Relaxed structures: P63/mmc Mg(10-10) on P42/mnm FeF2(110)

4 cells of Mg(10-10) on 3 of FeF2(110), with [1-210] along [1-10]; the film is strained by +3.9% and −4.6% in the plane and −0.6% along its normal. The learned potential PET-MAD placed the film on the substrate, for up to three pairs of terminations. DFT then relaxed up to 6 Å on each side of the interface, with the rest of the substrate held and the rest of the film rigid, and the same atoms of each slab alone.

The strained slab of P63/mmc Mg(10-10) alone (Mg40), relaxed in r2SCAN+rVV10:
40
Lattice="0 6.5312 0 -9.9916 0 0 0 0 25.6" pbc="T T F"
Mg -5.654 1.514 6.945
Mg -0.658 1.514 6.945
Mg -5.654 4.78 6.945
Mg -0.658 4.78 6.945
Mg -8.153 3.147 7.689
Mg -3.157 3.147 7.689
Mg -8.153 6.412 7.689
Mg -3.157 6.412 7.689
Mg -5.656 3.148 9.657
Mg -0.661 3.148 9.657
Mg -5.656 6.413 9.657
Mg -0.661 6.413 9.657
Mg -8.155 1.514 10.466
Mg -3.159 1.514 10.466
Mg -8.155 4.78 10.466
Mg -3.159 4.78 10.466
Mg -5.659 1.515 12.378
Mg -0.663 1.515 12.378
Mg -5.659 4.781 12.378
Mg -0.663 4.781 12.378
Mg -8.157 3.147 13.218
Mg -3.161 3.147 13.218
Mg -8.157 6.413 13.218
Mg -3.161 6.413 13.218
Mg -5.655 3.148 15.116
Mg -0.66 3.148 15.116
Mg -5.655 6.413 15.116
Mg -0.66 6.413 15.116
Mg -8.155 1.514 15.91
Mg -3.159 1.514 15.91
Mg -8.155 4.78 15.91
Mg -3.159 4.78 15.91
Mg -5.655 1.511 17.851
Mg -0.659 1.511 17.851
Mg -5.655 4.776 17.851
Mg -0.659 4.776 17.851
Mg -8.152 3.145 18.6
Mg -3.157 3.145 18.6
Mg -8.152 6.41 18.6
Mg -3.157 6.41 18.6
